Relaxed point defects in Ag5LaF8 (I-4m2)

Each is one defect in a periodic cell, named by the atoms that it adds and removes. Nearby atoms may have rearranged, and its site needn't be the most stable one. Unless it was free, the lattice is the bulk crystal's, which may come from another functional.

Sr in place of one La atom (Ag20F32La3Sr, charge -1), loosely relaxed in r2SCAN:
56
Lattice="0 -7.5719 7.46 7.5719 0 7.46 -7.5719 0 7.46" pbc="T T T"
F -0.002 -1.547 2.653
Ag 0.002 -1.879 5.016
La -3.791 -0.006 5.605
Ag -1.872 -3.787 6.201
Ag 1.873 -3.789 6.212
F -3.764 -2.263 6.314
F 3.768 -2.265 6.302
F 0.004 -5.235 7.258
F 0.008 -2.334 7.264
Ag 0.001 -7.558 7.479
Ag 0.001 -0.009 7.482
F -5.173 -0.049 7.619
F 5.17 -0.047 7.614
F -2.299 -3.788 8.554
F 2.306 -3.791 8.571
Ag -3.752 -1.933 8.743
Ag 3.751 -1.928 8.741
Sr 0.001 -3.785 9.324
Ag -1.86 -7.543 9.909
Ag 1.862 -7.54 9.91
Ag -1.859 -0.041 9.909
Ag 1.863 -0.039 9.911
F 0 -6.091 10.084
F 0.002 -1.486 10.094
F -3.833 -6.195 11.039
F 3.835 -6.179 11.04
F -3.831 -1.38 11.03
F 3.832 -1.393 11.042
Ag -3.777 -3.786 11.175
Ag 3.77 -3.787 11.176
F -6.125 -3.787 11.309
F 6.132 -3.793 11.311
F -1.46 -3.79 11.383
F 1.44 -3.791 11.392
F -1.527 -7.555 12.342
F 1.523 -7.554 12.34
F -1.524 -0.025 12.343
F 1.525 -0.023 12.345
Ag 0.001 -5.662 12.443
Ag 0.001 -1.919 12.449
La 3.778 -7.571 13.048
Ag -1.906 -3.791 13.638
Ag 1.913 -3.789 13.639
F -3.807 -5.313 13.768
F 3.806 -5.313 13.775
F -0.004 -5.226 14.798
F 0.003 -2.34 14.806
F -2.398 -7.523 15.076
F 2.399 -7.534 15.076
F -2.243 -3.785 16.002
F 2.242 -3.794 16.003
Ag -3.815 -5.652 16.204
Ag 3.825 -5.648 16.208
La -0.001 -3.79 16.787
F 0.002 -6.033 17.561
Ag 0.002 -5.699 19.927

Sr in place of one La atom (Ag20F32La3Sr, charge +1, atomic moments summing to 2 μB), relaxed in r2SCAN:
56
Lattice="0 -7.5719 7.46 7.5719 0 7.46 -7.5719 0 7.46" pbc="T T T"
Ag -0.023 -0.005 0.036
F 0.017 -1.541 2.643
Ag -0.005 -1.843 4.974
Ag -1.851 -3.759 6.243
Ag 1.833 -3.789 6.188
F -3.774 -2.24 6.297
F 3.69 -2.25 6.292
F -0.119 -2.24 7.246
F 0.021 -5.338 7.259
F -5.248 -0.008 7.61
F 5.202 -0.128 7.66
F -2.316 -3.824 8.546
F 2.267 -3.736 8.465
Ag -3.76 -1.906 8.702
Ag 3.718 -1.92 8.679
Sr -0.01 -3.776 9.322
Ag 1.865 -7.513 9.933
Ag -1.872 -0.025 9.941
Ag 1.851 -0.042 9.948
Ag -1.86 -7.505 9.967
F 0.026 -1.484 10.123
F -0.039 -6.062 10.161
F -3.903 -6.143 10.981
F 3.81 -6.112 11.019
F -3.809 -1.413 11.014
F 3.927 -1.42 10.984
Ag -3.779 -3.78 11.139
Ag 3.801 -3.766 11.145
F -6.068 -3.793 11.323
F 6.07 -3.749 11.341
F 1.566 -3.824 11.376
F -1.532 -3.709 11.408
F 1.528 -7.547 12.342
F 1.517 -0.083 12.328
F -1.523 -7.472 12.358
Ag 0.017 -5.616 12.442
Ag -0.019 -1.931 12.415
F -1.532 -0.001 12.355
La -3.794 -7.551 13.047
La 3.783 -7.555 13.047
Ag 1.923 -3.774 13.646
F -3.812 -5.299 13.742
Ag -1.94 -3.772 13.673
F 3.878 -5.291 13.765
F 0.011 -5.286 14.775
F -0.039 -2.282 14.766
Ag -0.012 -7.569 14.957
F -2.38 -7.517 15.09
F 2.353 -7.439 15.107
F -2.245 -3.797 15.998
F 2.219 -3.758 15.972
Ag 3.818 -5.648 16.14
Ag -3.852 -5.638 16.155
La -0.01 -3.78 16.782
F -0.021 -6.005 17.591
Ag -0.004 -5.699 19.912

Sr in place of one La atom (Ag20F32La3Sr, charge +3, atomic moments summing to 4.1 μB), loosely relaxed in r2SCAN:
56
Lattice="0 -7.5719 7.46 7.5719 0 7.46 -7.5719 0 7.46" pbc="T T T"
F 0.032 -1.533 2.561
Ag 0.019 -1.798 4.893
Ag 1.815 -3.815 6.219
Ag -1.845 -3.744 6.321
F -3.782 -2.218 6.345
F 3.622 -2.245 6.319
F 0.091 -5.388 7.234
F -0.222 -2.226 7.183
Ag -0.009 -0.005 7.449
Ag 7.524 -0.034 7.453
F -5.348 -0.001 7.584
F 5.253 -0.205 7.695
F 2.266 -3.678 8.433
F -2.317 -3.887 8.54
Ag 3.734 -1.912 8.641
Ag -3.765 -1.887 8.712
Sr -0.004 -3.786 9.327
Ag 1.87 -7.498 9.904
Ag -1.879 -0.015 9.925
Ag -1.879 -7.519 9.999
Ag 1.875 -0.002 9.952
F 0.099 -1.478 10.115
F -0.116 -6.057 10.201
F 3.995 -1.467 10.949
F -3.961 -6.053 10.987
F 3.812 -6.021 11.046
F -3.782 -1.499 11.024
Ag -3.769 -3.778 11.193
Ag 3.825 -3.743 11.187
F 1.604 -3.903 11.414
F -6.044 -3.812 11.384
F 6.081 -3.679 11.454
F -1.548 -3.57 11.481
F 1.554 -7.55 12.269
F -1.537 -7.402 12.32
Ag -0.027 -1.938 12.327
F 1.525 -0.191 12.266
F -1.552 -0.002 12.306
Ag 0.037 -5.606 12.414
La 3.784 -7.561 13.035
La -3.796 -7.561 13.07
Ag 1.957 -3.775 13.685
F -3.809 -5.325 13.814
F 3.988 -5.303 13.823
Ag -1.98 -3.804 13.763
F -0.119 -2.281 14.649
F 0.036 -5.307 14.712
F -2.296 -7.555 15.073
F 2.274 -7.375 15.107
F 2.21 -3.73 15.984
Ag 3.776 -5.657 16.133
F -2.25 -3.829 16.084
Ag -3.861 -5.659 16.185
La 0.001 -3.782 16.777
F -0.034 -5.996 17.575
Ag 0 -5.739 19.877

Sr in place of one La atom (Ag20F32La3Sr, atomic moments summing to 1 μB), relaxed in r2SCAN:
56
Lattice="0 -7.5719 7.46 7.5719 0 7.46 -7.5719 0 7.46" pbc="T T T"
F 0.004 -1.554 2.661
Ag 0.001 -1.878 5.004
La -3.787 -0.003 5.598
La 3.781 0 5.593
Ag -1.855 -3.784 6.209
Ag 1.856 -3.79 6.222
F -3.763 -2.265 6.304
F 3.744 -2.269 6.296
F 0.023 -5.296 7.264
F -0.007 -2.269 7.269
Ag 0.001 -7.569 7.51
Ag 0.002 -0.003 7.51
F 5.192 -0.079 7.627
F -5.19 -0.043 7.629
F -2.291 -3.8 8.529
F 2.301 -3.777 8.551
Ag -3.745 -1.927 8.719
Ag 3.747 -1.922 8.715
Sr 0.001 -3.785 9.328
Ag -1.867 -7.536 9.933
Ag 1.864 -7.533 9.933
Ag -1.864 -0.043 9.932
Ag 1.866 -0.048 9.936
F -0.014 -6.084 10.115
F 0.013 -1.494 10.123
F -3.857 -6.172 11.019
F 3.829 -6.157 11.029
F -3.83 -1.405 11.021
F 3.856 -1.417 11.027
Ag -3.785 -3.789 11.142
Ag 3.779 -3.787 11.141
F -6.082 -3.79 11.316
F 6.087 -3.787 11.319
F -1.524 -3.774 11.381
F 1.508 -3.81 11.389
F -1.521 -7.534 12.349
F 1.521 -7.552 12.352
Ag 0.002 -5.644 12.435
Ag -0.004 -1.933 12.44
F -1.524 -0.023 12.351
F 1.521 -0.043 12.353
Ag -1.912 -3.788 13.649
Ag 1.916 -3.791 13.649
F -3.81 -5.309 13.755
F 3.829 -5.31 13.768
F 0 -5.274 14.79
F -0.001 -2.306 14.794
F -2.374 -7.528 15.086
F 2.377 -7.507 15.09
F -2.236 -3.794 15.995
F 2.234 -3.784 15.993
Ag -3.821 -5.655 16.178
Ag 3.828 -5.652 16.178
La -0.002 -3.793 16.788
F -0.004 -6.026 17.576
Ag 0.002 -5.699 19.919

Sr in place of one La atom (Ag20F32La3Sr, charge +2, atomic moments summing to 1 μB), loosely relaxed in r2SCAN:
56
Lattice="0 -7.5719 7.46 7.5719 0 7.46 -7.5719 0 7.46" pbc="T T T"
F 0.03 -1.524 2.571
Ag 0.007 -1.785 4.916
Ag 1.806 -3.794 6.223
Ag -1.821 -3.752 6.294
F -3.747 -2.24 6.321
F 3.622 -2.242 6.323
F 0.105 -5.381 7.241
F -0.203 -2.221 7.211
Ag 7.54 -0.027 7.461
F -5.304 -0.021 7.598
F 5.239 -0.2 7.651
F 2.282 -3.681 8.427
F -2.329 -3.903 8.508
Ag -3.755 -1.915 8.716
Ag 3.74 -1.91 8.673
Sr -0.005 -3.789 9.325
Ag 1.869 -7.498 9.931
Ag -1.876 -0.04 9.938
Ag -1.858 -7.511 9.986
Ag 1.846 -0.014 9.97
F -0.063 -6.088 10.143
F 0.052 -1.461 10.092
F -3.957 -6.116 10.957
F 3.834 -6.132 11.019
F -3.82 -1.437 11.016
F 3.948 -1.389 10.955
Ag -3.783 -3.777 11.181
Ag 3.815 -3.765 11.18
F -6.081 -3.799 11.392
F 1.521 -3.848 11.393
F 6.142 -3.728 11.448
F -1.535 -3.644 11.423
F 1.53 -7.521 12.341
F 1.503 -0.137 12.334
F -1.525 -7.444 12.384
Ag 0.015 -5.594 12.425
Ag -0.023 -1.966 12.361
F -1.522 -0.037 12.37
La 3.781 -7.559 13.02
La -3.799 -7.56 13.053
Ag -1.982 -3.779 13.71
Ag 1.96 -3.775 13.663
F -3.841 -5.304 13.76
F 3.968 -5.288 13.804
F -0.06 -2.273 14.718
F 0.015 -5.287 14.76
Ag -0.011 -7.561 14.916
F -2.334 -7.511 15.079
F 2.31 -7.355 15.111
F 2.221 -3.755 15.997
Ag 3.783 -5.654 16.125
F -2.25 -3.797 16.051
Ag -3.846 -5.635 16.171
La -0.004 -3.77 16.79
F -0.029 -6.014 17.531
Ag 0.009 -5.751 19.867
